Relaxed point defects in Ba4As2Te (I-42d)

Each is one defect in a periodic cell, named by the atoms that it adds and removes. Nearby atoms may have rearranged, and its site needn't be the most stable one. Unless it was free, the lattice is the bulk crystal's, which may come from another functional.

Ba in place of one Te atom (As16Ba33Te7, charge +4), relaxed in r2SCAN+rVV10:
56
Lattice="0 10.1051 -10.0459 10.1051 0 -10.0459 -10.1051 0 -10.0459" pbc="T T T"
Ba -0.718 8.22 -26.747
As -1.319 7.504 -23.748
Ba 1.76 9.369 -23.286
Ba -4.313 6.908 -22.023
As 2.559 6.385 -21.307
Ba 0.927 3.492 -20.72
Ba -0.738 6.805 -20.671
Ba 9.147 9.981 -20.173
Te -0.06 10.051 -20.111
Ba 3.125 9.271 -19.551
Ba -6.639 9.284 -19.509
As 6.912 7.864 -19.053
As 3.596 2.476 -18.913
As -3.728 7.57 -18.883
Ba -3.206 4.349 -18.199
Ba 3.274 5.746 -18.194
Ba -6.848 5.791 -18.22
Te 0.027 5.115 -17.509
Ba -0.775 8.37 -16.908
Ba 0.789 1.847 -16.798
As -2.441 1.274 -16.491
As 2.604 8.771 -16.425
As -7.654 8.858 -16.442
Ba 5.855 8.382 -15.867
Ba 4.3 1.803 -15.785
Ba -4.406 8.381 -15.799
Ba -5.818 1.802 -15.694
Te -5.003 5.09 -15.07
Te 5.115 5.088 -15.077
Ba -1.726 4.357 -14.391
Ba -8.306 5.744 -14.389
Ba 1.822 5.819 -14.384
Ba 8.376 4.289 -14.309
As 1.35 2.574 -13.768
As -8.822 2.442 -13.738
As -1.229 7.743 -13.618
Ba 1.851 9.331 -13.384
Ba -1.735 0.732 -13.261
Te -5.007 0.025 -12.667
Te 5.012 0.042 -12.628
Ba 4.274 3.356 -11.956
Ba -4.254 6.907 -11.952
Ba -5.726 3.3 -11.93
As -2.505 3.674 -11.3
As 2.526 6.505 -11.275
As 7.748 3.186 -11.127
Ba -0.733 6.352 -10.712
Ba 0.752 3.162 -10.649
Ba -3.301 0.756 -9.512
Ba 6.112 1 -9.297
As 3.51 2.582 -8.787
Ba -3.256 4.305 -8.161
Te -0.004 5.003 -7.436
Ba 0.732 1.743 -6.904
As -2.592 1.378 -6.449
Ba -1.878 0.808 -3.507

Ba in place of one Te atom (As16Ba33Te7, charge -2), loosely relaxed in r2SCAN+rVV10:
56
Lattice="0 10.1051 -10.0459 10.1051 0 -10.0459 -10.1051 0 -10.0459" pbc="T T T"
Ba -0.763 8.314 -26.968
As -1.339 7.562 -23.805
Ba 1.725 9.373 -23.268
Te -5.046 10.037 -22.629
Te 4.977 10.079 -22.627
Ba -4.336 6.779 -21.954
As 2.525 6.441 -21.353
Ba -0.748 6.877 -20.708
Ba 0.949 3.653 -20.607
Ba 3.292 9.377 -19.467
Ba -6.935 9.427 -19.449
As -3.735 7.49 -18.86
As 3.734 2.582 -18.8
As 6.388 7.517 -18.807
Ba -3.183 4.182 -18.279
Ba -6.816 5.815 -18.24
Ba 3.341 5.846 -18.182
Te 0.033 5.104 -17.494
Ba 0.695 1.745 -16.945
Ba -0.784 8.347 -16.918
As 2.543 8.783 -16.383
As -7.575 8.766 -16.295
As -2.546 1.308 -16.236
Ba -4.376 8.305 -15.764
Ba -5.746 1.747 -15.743
Ba 4.294 1.75 -15.724
Ba 5.792 8.319 -15.714
Te -5.06 5.02 -15.067
Te 5.072 5.031 -15.043
Ba -1.77 4.332 -14.403
Ba 1.775 5.746 -14.384
Ba -8.331 5.788 -14.414
Ba 8.387 4.319 -14.319
As 1.306 2.525 -13.799
As -1.29 7.661 -13.728
Ba 1.797 9.283 -13.349
Ba -1.751 0.736 -13.194
Ba -5.878 3.175 -11.927
Ba 4.367 3.258 -11.91
Ba -4.261 6.84 -11.903
As 7.662 3.467 -11.279
As -2.541 3.731 -11.311
As 2.516 6.359 -11.304
Ba 9.824 0.66 -10.908
Ba 0.757 3.293 -10.698
Ba -0.753 6.723 -10.601
Te -0.001 0.02 -10.014
Ba -3.338 0.675 -9.508
Ba 6.739 0.683 -9.311
As 3.738 2.536 -8.798
Ba -3.297 4.238 -8.175
Te -0.002 5.005 -7.457
Ba 0.766 1.744 -6.872
As -2.592 1.27 -6.51
As 1.211 2.465 -3.686
Ba -1.997 0.855 -3.523

Ba in place of one Te atom (As16Ba33Te7, charge +3, atomic moments summing to 0.2 μB), relaxed in r2SCAN+rVV10:
56
Lattice="0 10.1051 -10.0459 10.1051 0 -10.0459 -10.1051 0 -10.0459" pbc="T T T"
Ba -0.669 8.326 -26.864
As -1.271 7.572 -23.8
Ba 1.828 9.386 -23.262
Ba -4.311 6.871 -21.961
As 2.56 6.331 -21.294
Ba 8.688 9.725 -20.756
Ba 0.861 3.308 -20.7
Ba -0.704 6.777 -20.711
Te -0.013 10.021 -20.083
Ba 3.209 9.245 -19.515
Ba -6.891 9.368 -19.485
As 6.755 7.792 -19
As 3.69 2.518 -18.876
As -3.72 7.576 -18.852
Ba -3.215 4.422 -18.199
Ba 3.291 5.74 -18.193
Ba -6.82 5.817 -18.22
Te 0.035 5.097 -17.506
Ba 0.745 1.784 -16.89
Ba -0.748 8.37 -16.899
As 2.593 8.776 -16.38
As -2.506 1.371 -16.314
As -7.562 8.835 -16.333
Ba 4.299 1.784 -15.779
Ba -4.364 8.392 -15.782
Ba 5.856 8.381 -15.798
Ba -5.852 1.813 -15.63
Te -4.989 5.101 -15.059
Te 5.119 5.075 -15.065
Ba -1.715 4.3 -14.411
Ba -8.284 5.789 -14.394
Ba 1.839 5.792 -14.385
Ba 8.393 4.434 -14.345
As -8.822 2.481 -13.782
As 1.355 2.538 -13.809
As -1.252 7.829 -13.543
Ba 1.84 9.336 -13.316
Ba -1.718 0.718 -13.211
Te -5.026 0.001 -12.622
Te 5.146 0.029 -12.533
Ba -4.293 6.825 -11.953
Ba -5.744 3.291 -11.907
Ba 4.313 3.335 -11.931
As -2.482 3.666 -11.308
As 2.578 6.375 -11.301
As 7.674 3.353 -11.19
Ba 0.798 3.124 -10.678
Ba -0.668 6.297 -10.674
Ba -3.314 0.706 -9.536
Ba 6.194 1.071 -9.125
As 3.537 2.595 -8.742
Ba -3.271 4.284 -8.173
Te 0.009 5.052 -7.438
Ba 0.76 1.768 -6.943
As -2.575 1.404 -6.545
Ba -1.852 0.996 -3.662

Ba in place of one Te atom (As16Ba33Te7, charge +1, atomic moments summing to 1 μB), relaxed in r2SCAN+rVV10:
56
Lattice="0 10.1051 -10.0459 10.1051 0 -10.0459 -10.1051 0 -10.0459" pbc="T T T"
Ba -0.641 8.252 -26.848
As -1.297 7.521 -23.811
Ba 1.758 9.372 -23.276
Ba -4.269 6.861 -21.985
As 2.559 6.345 -21.337
Ba 0.893 3.302 -20.77
Ba -0.724 6.76 -20.734
Te -0.108 10.056 -20.132
Ba 3.081 9.247 -19.527
Ba -7.031 9.373 -19.489
As 6.675 7.729 -18.953
As 3.711 2.519 -18.868
As -3.721 7.541 -18.862
Ba -6.816 5.827 -18.269
Ba -3.173 4.333 -18.193
Ba 3.357 5.764 -18.246
Te 0.079 5.085 -17.573
Ba -0.768 8.355 -16.943
Ba 0.882 1.836 -16.799
As -2.418 1.264 -16.569
As 2.579 8.794 -16.39
As -7.532 8.812 -16.307
Ba 4.376 1.769 -15.754
Ba -4.337 8.335 -15.767
Ba 5.86 8.379 -15.84
Ba -5.843 1.779 -15.729
Te -4.984 5.039 -15.09
Te 5.123 5.076 -15.097
Ba 8.395 4.272 -14.37
Ba -1.704 4.35 -14.398
Ba -8.273 5.797 -14.439
Ba 1.828 5.837 -14.448
As -8.739 2.549 -13.861
As 1.326 2.564 -13.757
As -1.244 7.621 -13.773
Ba -1.754 0.734 -13.294
Ba 1.783 9.388 -13.27
Te -5.022 0.006 -12.636
Te 4.998 0.036 -12.632
Ba 4.219 3.38 -11.983
Ba -5.728 3.303 -11.935
Ba -4.219 6.909 -11.93
As 2.619 6.368 -11.362
As -2.519 3.715 -11.32
As 7.655 3.43 -11.203
Ba -0.607 6.585 -10.739
Ba 0.701 3.211 -10.649
Ba 9.06 0.057 -9.642
Ba -3.376 0.722 -9.426
Ba 6.037 0.993 -9.422
As 3.455 2.578 -8.799
Ba -3.236 4.336 -8.21
Te 0.012 5.005 -7.482
Ba 0.709 1.743 -6.894
As -2.543 1.309 -6.328
Ba -1.793 0.729 -3.258

Ba in place of one Te atom (As16Ba33Te7, charge -1, atomic moments summing to 0.3 μB), relaxed in r2SCAN+rVV10:
56
Lattice="0 10.1051 -10.0459 10.1051 0 -10.0459 -10.1051 0 -10.0459" pbc="T T T"
Ba -0.757 8.333 -27.003
As -1.316 7.549 -23.822
Ba 1.71 9.383 -23.272
Te -5.039 10.039 -22.619
Te 4.955 10.089 -22.638
Ba -4.327 6.779 -21.935
As 2.547 6.44 -21.342
Ba -0.756 6.85 -20.718
Ba 0.969 3.652 -20.637
Ba 3.273 9.373 -19.486
Ba -6.884 9.386 -19.449
As 3.727 2.57 -18.819
As -3.716 7.492 -18.847
As 6.358 7.517 -18.776
Ba -6.805 5.804 -18.252
Ba -3.203 4.199 -18.248
Ba 3.348 5.851 -18.182
Te 0.028 5.106 -17.52
Ba 0.69 1.761 -16.921
Ba -0.768 8.348 -16.935
As 2.56 8.793 -16.39
As -7.583 8.784 -16.298
As -2.57 1.307 -16.24
Ba -4.379 8.308 -15.767
Ba 4.267 1.74 -15.739
Ba -5.772 1.75 -15.725
Ba 5.807 8.327 -15.687
Te -5.06 5.031 -15.058
Te 5.076 5.017 -15.033
Ba -1.774 4.313 -14.399
Ba 8.388 4.311 -14.357
Ba -8.331 5.804 -14.413
Ba 1.77 5.754 -14.393
As 1.294 2.533 -13.785
As -1.262 7.638 -13.779
Ba 1.813 9.3 -13.352
Ba -1.759 0.73 -13.199
Ba -5.829 3.195 -11.927
Ba 4.327 3.256 -11.896
Ba -4.238 6.869 -11.88
As 7.674 3.513 -11.281
As -2.534 3.731 -11.299
As 2.526 6.321 -11.315
Ba 9.868 0.603 -10.856
Ba 0.732 3.297 -10.679
Ba -0.77 6.784 -10.627
Te -0.02 0.008 -10.032
Ba -3.355 0.674 -9.482
Ba 6.712 0.669 -9.335
As 3.73 2.522 -8.783
Ba -3.293 4.243 -8.169
Te 0.007 5.019 -7.503
Ba 0.755 1.763 -6.875
As -2.592 1.287 -6.467
As 1.21 2.47 -3.698
Ba -2.009 0.779 -3.481

Ba in place of one As atom (As15Ba33Te8, charge +1, atomic moments summing to 1.4 μB), relaxed in r2SCAN+rVV10:
56
Lattice="0 10.1051 -10.0459 10.1051 0 -10.0459 -10.1051 0 -10.0459" pbc="T T T"
Ba -0.687 8.324 -27.026
As 2.56 9.048 -26.472
As -1.255 7.589 -23.889
Ba 1.769 9.361 -23.258
Te -5.063 10.061 -22.624
Te 5.083 10.097 -22.565
Ba -4.212 6.747 -22.046
As 2.546 6.409 -21.387
Ba 0.544 3.484 -21.011
Ba -0.689 6.869 -20.756
Te 0.059 10.1 -20.113
Te 0.189 0.158 -20.041
Ba -6.679 8.908 -19.66
Ba 3.329 9.475 -19.482
As -3.637 7.491 -18.883
As 6.46 7.653 -18.87
Ba 3.026 2.036 -18.572
Ba -3.213 4.312 -18.239
Ba -6.758 5.642 -18.208
Ba 3.381 6.118 -18.231
Te 0.193 4.891 -17.653
Ba -0.704 8.248 -16.953
Ba 0.363 1.66 -16.607
As 2.529 8.823 -16.368
As -2.684 1.309 -16.24
Ba -4.338 8.412 -15.825
Ba -5.859 1.792 -15.689
Ba 5.839 8.405 -15.732
Ba 4.379 1.732 -15.414
Te 5.039 5.073 -15.165
Te -5.049 5.103 -15.08
Ba 8.326 4.304 -14.491
Ba -1.807 4.349 -14.351
Ba -8.319 5.825 -14.445
Ba 1.776 5.765 -14.428
As -1.266 7.586 -13.82
As 1.267 2.53 -13.708
Ba 1.76 9.441 -13.257
Ba -1.807 0.735 -13.129
Ba -5.82 3.297 -11.929
Ba 4.251 3.299 -11.863
Ba -4.297 6.803 -11.924
As 7.486 3.744 -11.368
As -2.553 3.745 -11.271
As 2.556 6.282 -11.3
Ba 0.689 3.31 -10.666
Ba -0.686 6.915 -10.704
Ba -3.195 0.662 -9.399
Ba 6.891 0.78 -9.407
As 3.776 2.525 -8.778
Ba -3.183 4.401 -8.188
Te 0.065 5.088 -7.541
Ba 0.714 1.751 -6.94
As -2.524 1.32 -6.296
As 1.289 2.572 -3.877
Ba -1.753 0.72 -3.201

Ba in place of one As atom (As15Ba33Te8, charge +3, atomic moments summing to 0.7 μB), loosely relaxed in r2SCAN+rVV10:
56
Lattice="0 10.1051 -10.0459 10.1051 0 -10.0459 -10.1051 0 -10.0459" pbc="T T T"
Ba -0.647 8.338 -27.006
As 2.624 9.206 -26.546
As -1.184 7.58 -23.865
Ba 1.754 9.427 -23.328
Te 5.045 10.047 -22.576
Te -5.091 10.073 -22.516
Ba -4.186 6.726 -22.02
As 2.633 5.927 -21.164
Ba 0.368 3.366 -21.08
Ba -0.631 6.829 -20.723
Te 0.075 10.075 -20.105
Ba -6.692 8.876 -19.655
Ba 3.346 9.505 -19.484
Ba 2.875 2.568 -18.915
As -3.622 7.506 -18.876
As 6.478 7.659 -18.804
Ba -3.215 4.312 -18.258
Ba -6.756 5.61 -18.207
Ba 3.433 6.257 -17.993
Te 0.197 4.917 -17.649
Ba -0.703 8.258 -16.934
Ba 0.408 1.699 -16.64
As 2.557 8.872 -16.361
As -2.65 1.321 -16.223
Ba -5.866 1.745 -15.776
Ba -4.301 8.398 -15.796
Ba 5.918 8.439 -15.652
Ba 4.336 1.773 -15.44
Te -5.05 5.106 -15.124
Te 5.032 5.095 -15.126
Ba 8.301 4.3 -14.525
Ba -1.782 4.34 -14.366
Ba -8.341 5.77 -14.367
Ba 1.75 5.751 -14.375
As -1.265 7.573 -13.812
As 1.255 2.525 -13.703
Ba 1.745 9.431 -13.265
Ba -1.808 0.736 -13.117
Ba -5.773 3.297 -12.248
Ba 4.222 3.284 -11.87
Ba -4.282 6.767 -11.834
As 7.423 3.729 -11.418
As -2.584 3.717 -11.276
As 2.548 6.275 -11.27
Ba 0.674 3.313 -10.652
Ba -0.688 6.903 -10.696
Te -9.897 0.147 -9.987
Ba -3.167 0.659 -9.394
Ba 6.882 0.758 -9.383
As 3.784 2.509 -8.796
Ba -3.173 4.389 -8.195
Te 0.071 5.096 -7.518
Ba 0.69 1.751 -6.949
As -2.565 1.317 -6.306
As 1.275 2.546 -3.903
Ba -1.792 0.688 -3.225

Ba in place of one As atom (As15Ba33Te8, charge +5), relaxed in r2SCAN+rVV10:
56
Lattice="0 10.1051 -10.0459 10.1051 0 -10.0459 -10.1051 0 -10.0459" pbc="T T T"
Ba -0.674 8.316 -26.956
As 2.583 8.989 -26.42
As -1.237 7.532 -23.82
Ba 1.703 9.407 -23.273
Te 5.027 10.004 -22.542
Te -5.127 10.055 -22.445
Ba -4.251 6.712 -21.979
Ba 0.256 3.333 -21.14
As 2.703 5.661 -21.046
Ba -0.669 6.781 -20.685
Te 0.094 10.035 -20.102
Te 0.299 0.23 -19.981
Ba -6.7 8.903 -19.553
Ba 3.355 9.662 -19.49
Ba 3.059 3.249 -19.015
As -3.584 7.469 -18.87
As 6.492 7.698 -18.784
Ba -3.218 4.276 -18.244
Ba -6.77 5.654 -18.191
Ba 3.45 6.585 -17.937
Te 0.293 4.869 -17.64
Ba -0.712 8.226 -16.923
Ba 0.422 1.625 -16.66
As 2.524 9.014 -16.336
As -2.636 1.293 -16.221
Ba -5.87 1.743 -15.844
Ba -4.29 8.346 -15.775
Ba 5.915 8.425 -15.584
Ba 4.236 1.603 -15.352
Te 4.892 4.958 -15.351
Te -5.042 5.099 -15.165
Ba 8.211 4.305 -14.532
Ba -8.364 5.786 -14.386
Ba -1.799 4.296 -14.338
Ba 1.704 5.747 -14.336
As -1.288 7.551 -13.795
As 1.229 2.503 -13.706
Ba 1.726 9.42 -13.238
Ba -1.829 0.693 -13.111
Ba -5.775 3.241 -12.497
Ba 4.178 3.286 -11.894
Ba -4.282 6.72 -11.801
As 7.357 3.723 -11.438
As 2.526 6.305 -11.253
As -2.734 3.612 -11.22
Ba -0.665 6.994 -10.655
Ba 0.63 3.321 -10.638
Ba -3.115 0.576 -9.448
Ba 6.916 0.754 -9.395
As 3.776 2.573 -8.813
Ba -3.106 4.472 -8.156
Te 0.074 5.097 -7.509
Ba 0.636 1.763 -6.946
As -2.72 1.356 -6.365
As 1.219 2.531 -3.909
Ba -1.838 0.681 -3.28

Ba in place of one As atom (As15Ba33Te8, charge -1), loosely relaxed in r2SCAN+rVV10:
56
Lattice="0 10.1051 -10.0459 10.1051 0 -10.0459 -10.1051 0 -10.0459" pbc="T T T"
Ba -0.649 8.336 -27.02
As 2.563 9.153 -26.484
As -1.237 7.57 -23.896
Ba 1.776 9.407 -23.288
Te -5.005 10.038 -22.651
Te 5.082 10.096 -22.57
Ba -4.208 6.755 -22.039
As 2.557 6.353 -21.358
Ba 0.606 3.396 -20.909
Ba -0.693 6.842 -20.765
Te 0.029 10.091 -20.078
Te 0.095 0.063 -20.05
Ba -6.761 8.937 -19.664
Ba 3.312 9.455 -19.471
As -3.65 7.493 -18.905
As 6.446 7.643 -18.857
Ba 2.859 1.927 -18.533
Ba -6.738 5.653 -18.251
Ba -3.207 4.318 -18.241
Ba 3.432 6.097 -18.22
Te 0.175 4.944 -17.618
Ba -0.715 8.275 -16.944
Ba 0.299 1.651 -16.645
As 2.541 8.837 -16.332
As -2.746 1.329 -16.231
Ba -4.369 8.47 -15.87
Ba -5.893 1.795 -15.71
Ba 5.853 8.423 -15.724
Ba 4.41 1.794 -15.466
Te -5.042 5.132 -15.117
Te 5.074 5.113 -15.12
Ba 8.351 4.287 -14.473
Ba -1.77 4.359 -14.373
Ba -8.331 5.825 -14.421
Ba 1.79 5.772 -14.449
As -8.809 2.606 -13.904
As -1.268 7.594 -13.82
As 1.278 2.533 -13.718
Ba 1.794 9.507 -13.164
Ba -1.762 0.73 -13.15
Ba -5.764 3.26 -11.971
Ba 4.28 3.298 -11.886
Ba -4.292 6.8 -11.905
As 7.549 3.731 -11.35
As -2.515 3.759 -11.302
As 2.574 6.257 -11.331
Ba 0.704 3.288 -10.675
Ba -0.693 6.86 -10.728
Ba -3.31 0.708 -9.398
Ba 6.854 0.766 -9.39
As 3.774 2.518 -8.802
Ba -3.204 4.375 -8.194
Te 0.083 5.087 -7.54
Ba 0.706 1.741 -6.92
As -2.469 1.324 -6.289
Ba -1.756 0.71 -3.2

Ba in place of one As atom (As15Ba33Te8, charge +2, atomic moments summing to 1 μB), loosely relaxed in r2SCAN+rVV10:
56
Lattice="0 10.1051 -10.0459 10.1051 0 -10.0459 -10.1051 0 -10.0459" pbc="T T T"
Ba -0.676 8.334 -27.028
As 2.603 9.243 -26.555
As -1.214 7.598 -23.896
Ba 1.775 9.386 -23.295
Te -5.068 10.069 -22.61
Te 5.074 10.102 -22.572
Ba -4.187 6.748 -22.049
As 2.582 6.265 -21.336
Ba 0.511 3.394 -20.973
Ba -0.658 6.846 -20.763
Te 0.052 10.09 -20.1
Ba -6.697 8.877 -19.712
Ba 3.328 9.474 -19.485
As -3.63 7.496 -18.893
As 6.478 7.658 -18.846
Ba 2.882 1.968 -18.594
Ba -3.199 4.318 -18.24
Ba -6.748 5.62 -18.223
Ba 3.431 6.142 -18.173
Te 0.23 4.878 -17.641
Ba -0.698 8.237 -16.954
Ba 0.305 1.679 -16.564
As 2.541 8.831 -16.37
As -2.72 1.324 -16.221
Ba -4.33 8.43 -15.844
Ba -5.888 1.775 -15.723
Ba 5.858 8.431 -15.706
Ba 4.389 1.79 -15.399
Te -5.054 5.113 -15.09
Te 5.045 5.108 -15.132
Ba 8.329 4.311 -14.499
Ba -8.341 5.794 -14.42
Ba 1.771 5.772 -14.414
Ba -1.793 4.355 -14.347
As -1.265 7.586 -13.823
As 1.283 2.536 -13.699
Ba 1.755 9.448 -13.263
Ba -1.814 0.733 -13.123
Ba -5.803 3.317 -12.02
Ba 4.268 3.312 -11.855
Ba -4.275 6.82 -11.901
As 7.519 3.747 -11.38
As -2.571 3.738 -11.277
As 2.568 6.263 -11.299
Ba 0.691 3.306 -10.66
Ba -0.687 6.883 -10.713
Te -9.948 0.114 -10.002
Ba -3.217 0.675 -9.397
Ba 6.862 0.772 -9.385
As 3.782 2.516 -8.79
Ba -3.203 4.401 -8.194
Te 0.069 5.092 -7.533
Ba 0.703 1.746 -6.936
As -2.534 1.329 -6.302
As 1.285 2.575 -3.866
Ba -1.761 0.713 -3.21

Ba in place of one As atom (As15Ba33Te8, charge +4, atomic moments summing to 0.3 μB), loosely relaxed in r2SCAN+rVV10:
56
Lattice="0 10.1051 -10.0459 10.1051 0 -10.0459 -10.1051 0 -10.0459" pbc="T T T"
Ba -0.67 8.299 -26.958
As 2.575 8.927 -26.404
As -1.224 7.531 -23.818
Ba 1.725 9.418 -23.286
Te 5.025 10.024 -22.575
Te -5.103 10.051 -22.488
Ba -4.258 6.721 -21.968
Ba 0.191 3.369 -21.208
As 2.659 5.752 -21.085
Ba -0.665 6.822 -20.679
Te 0.055 10.07 -20.087
Te 0.268 0.249 -20.004
Ba -6.697 8.97 -19.515
Ba 3.325 9.612 -19.496
Ba 2.824 3.188 -19.147
As -3.61 7.496 -18.854
As 6.473 7.665 -18.788
Ba -3.241 4.291 -18.262
Ba -6.787 5.657 -18.193
Ba 3.478 6.492 -17.918
Te 0.233 4.89 -17.612
Ba -0.728 8.275 -16.914
Ba 0.436 1.619 -16.65
As 2.539 8.964 -16.342
As -2.619 1.285 -16.225
Ba -5.857 1.725 -15.824
Ba -4.291 8.327 -15.747
Ba 5.939 8.42 -15.585
Ba 4.328 1.644 -15.516
Te 4.943 5.013 -15.202
Te -5.037 5.072 -15.155
Ba 8.233 4.282 -14.539
Ba -1.776 4.306 -14.37
Ba -8.348 5.796 -14.385
Ba 1.709 5.757 -14.331
As -1.284 7.544 -13.788
As 1.26 2.511 -13.726
Ba 1.743 9.406 -13.236
Ba -1.811 0.708 -13.099
Ba -5.718 3.251 -12.424
Ba 4.161 3.275 -11.91
Ba -4.284 6.735 -11.812
As 7.315 3.721 -11.441
As -2.635 3.685 -11.271
As 2.524 6.331 -11.247
Ba -0.68 6.961 -10.657
Ba 0.648 3.326 -10.647
Ba -3.198 0.651 -9.375
Ba 6.885 0.746 -9.385
As 3.78 2.546 -8.808
Ba -3.179 4.389 -8.193
Te 0.042 5.075 -7.509
Ba 0.672 1.761 -6.926
As -2.576 1.286 -6.284
As 1.297 2.523 -3.885
Ba -1.821 0.649 -3.227

Te in place of one As atom (As31Ba64Te17, charge +1), relaxed in r2SCAN+rVV10:
112
Lattice="10.1051 -10.1051 10.0459 10.1051 10.1051 10.0459 -10.1051 -10.1051 10.0459" pbc="T T T"
Ba -0.737 -1.783 3.166
As 2.534 -1.287 3.767
Ba 4.306 1.713 4.528
Ba 1.763 -4.319 5.677
As -1.304 -2.53 6.281
Ba 1.755 -0.756 6.896
Te 5.052 -0.005 7.557
Ba -5.807 -6.765 8.028
Ba 4.295 -6.823 8.185
Ba 5.787 -3.294 8.194
Ba 4.312 3.297 8.216
As -2.564 -6.362 8.799
As 7.556 -6.347 8.778
As 2.521 -3.748 8.788
As 7.568 3.752 8.788
Ba 0.718 -6.816 9.392
Ba -0.731 -3.288 9.392
Ba 9.372 -3.273 9.393
Ba 9.364 6.832 9.394
Te -0.001 -0.002 10.05
Te -10.077 -10.08 10.05
Ba -3.236 -9.408 10.688
Ba 6.825 -9.37 10.696
Ba 3.285 -0.743 10.704
Ba 6.823 0.736 10.702
Te -6.399 -7.579 11.303
As 3.737 -7.581 11.302
As 6.37 -2.528 11.31
As 3.736 2.526 11.303
Ba 6.821 -5.784 11.905
Ba -3.241 -5.746 11.913
Ba 3.296 -4.317 11.9
Ba 6.818 4.322 11.903
Te 10.132 -5.08 12.544
Te 0.014 -5.043 12.559
Te 10.104 5.05 12.558
Ba -0.735 -11.873 13.21
Ba 0.724 -8.338 13.211
Ba -0.732 -1.758 13.213
Ba 9.359 -1.783 13.208
Ba 10.827 1.761 13.218
Ba 10.766 -8.371 13.262
As 2.52 -11.412 13.815
As -2.563 -8.794 13.805
As 7.558 -8.807 13.824
As 2.524 -1.303 13.817
As 12.629 -1.302 13.796
As 7.572 1.304 13.817
Ba -4.315 -11.884 14.408
Ba 5.784 -11.861 14.411
Ba 4.301 -8.337 14.418
Ba 5.781 -1.763 14.421
Ba 4.317 1.751 14.387
Ba 14.419 1.762 14.421
Te 5.048 -5.05 15.075
Ba 1.759 -14.395 15.707
Ba -1.781 -5.783 15.726
Ba 8.328 -5.79 15.726
Ba 1.764 -4.309 15.732
Ba 11.861 -4.331 15.733
Ba 8.335 4.311 15.725
As -1.306 -12.63 16.323
As 1.296 -7.576 16.321
As 11.414 -7.591 16.336
As -1.311 -2.524 16.325
As 8.794 -2.53 16.324
As 11.4 2.527 16.329
Ba 1.761 -10.832 16.925
Ba -1.767 -9.368 16.926
Ba 8.328 -9.374 16.942
Ba 1.752 -0.717 16.918
Ba 11.866 -0.738 16.917
Ba 8.327 0.727 16.923
Te 5.046 -10.103 17.585
Te 5.032 0.014 17.609
Te 15.153 0 17.574
Ba 5.797 -13.376 18.241
Ba 4.309 -6.819 18.226
Ba 5.802 -3.29 18.218
Ba 15.891 -3.284 18.226
As 2.536 -13.868 18.836
As 7.573 -6.361 18.836
As 12.634 -3.749 18.835
As 2.527 -3.75 18.855
Ba 0.653 -16.891 19.39
Ba 0.716 -6.811 19.429
Ba 10.833 -6.819 19.44
Ba 9.378 -3.297 19.435
Te -0.001 -10.102 20.082
Te 10.121 -0.009 20.086
Ba 3.284 -10.784 20.724
Ba 6.823 -9.365 20.746
Ba 3.28 -0.922 20.711
Ba 13.399 -0.741 20.748
As 3.753 -7.58 21.348
As 6.359 -2.534 21.341
As 16.472 -2.523 21.341
As 6.358 -12.617 21.354
Ba 6.82 -5.785 21.947
Ba 13.394 -4.313 21.947
Ba 3.282 -14.238 21.982
Ba 3.286 -4.379 21.97
Te 10.105 -5.05 22.594
Ba 10.839 -8.333 23.254
As 7.576 -8.797 23.86
Ba 5.797 -11.866 24.476
Te 5.032 -15.172 25.082
Te 5.047 -5.056 25.102
Te 15.158 -5.049 25.091
Ba 8.326 -5.787 25.751
As 11.414 -7.563 26.362
Ba 8.331 -9.371 26.97
